Relaxed structures from a DFT study of the etch step *MoCl4 + *Cl → MoCl5(g) (the Mo is an adatom, and takes Cl from the terrace) on Mo(110) with 5.4 Cl per nm² on its terrace

They can include metastable forms and reference structures, such as a clean host or a free molecule. Learned potentials proposed many of the starting structures, and made any amorphous part.

A slab (Cl10Mo65, net moment 1 μB), relaxed in r2SCAN+rVV10 with the first 32 atoms held:
75
Lattice="10.8912 0 0 -3.6304 10.2683 0 0 0 25" pbc="T T F"
Mo 0.908 1.284 6
Mo 3.63 1.284 6
Mo 6.353 1.284 6
Mo 9.076 1.284 6
Mo 0 3.851 6
Mo 2.723 3.851 6
Mo 5.446 3.851 6
Mo 8.168 3.851 6
Mo -0.908 6.418 6
Mo 1.815 6.418 6
Mo 4.538 6.418 6
Mo 7.261 6.418 6
Mo -1.815 8.985 6
Mo 0.908 8.985 6
Mo 3.63 8.985 6
Mo 6.353 8.985 6
Mo 0 0 8.223
Mo 2.723 0 8.223
Mo 5.446 0 8.223
Mo 8.168 0 8.223
Mo -0.908 2.567 8.223
Mo 1.815 2.567 8.223
Mo 4.538 2.567 8.223
Mo 7.261 2.567 8.223
Mo -1.815 5.134 8.223
Mo 0.908 5.134 8.223
Mo 3.63 5.134 8.223
Mo 6.353 5.134 8.223
Mo -2.723 7.701 8.223
Mo 0 7.701 8.223
Mo 2.723 7.701 8.223
Mo 5.446 7.701 8.223
Mo 9.081 1.279 10.433
Mo 0 3.868 10.437
Mo 2.718 3.852 10.41
Mo 1.861 6.392 10.416
Mo 4.539 6.415 10.418
Mo 7.245 6.436 10.444
Mo 0.914 8.968 10.445
Mo 3.624 8.963 10.413
Mo 6.391 9.009 10.442
Mo 0.906 1.28 10.499
Mo 3.634 1.281 10.455
Mo 6.343 1.287 10.463
Mo 5.428 3.859 10.471
Mo 8.165 3.865 10.465
Mo -0.911 6.426 10.458
Mo -1.837 9.007 10.53
Mo 8.168 0.018 12.49
Mo 1.826 2.508 12.538
Mo 0.129 7.615 12.512
Mo 5.464 0.014 12.62
Mo 4.478 2.577 12.577
Mo 7.203 2.566 12.624
Mo 9.898 2.616 12.641
Mo 0.88 5.089 12.589
Mo 8.995 5.202 12.594
Mo 5.46 7.739 12.59
Mo 3.573 5.106 12.679
Mo 6.32 5.157 12.677
Mo -2.669 7.675 12.691
Mo 2.794 7.717 12.683
Mo -0.852 10.233 12.698
Mo 10.796 0.102 12.86
Cl -0.577 4.372 14.54
Cl -0.932 8.353 14.54
Cl 1.582 1.107 14.594
Cl 9.095 1.106 14.563
Cl 5.653 1.681 14.56
Cl 6.76 8.376 14.646
Mo 4.699 6.618 14.843
Cl 3.212 4.765 15.073
Cl 6.577 5.063 15.101
Cl 2.697 8.067 15.082
Cl 4.954 7.028 17.159
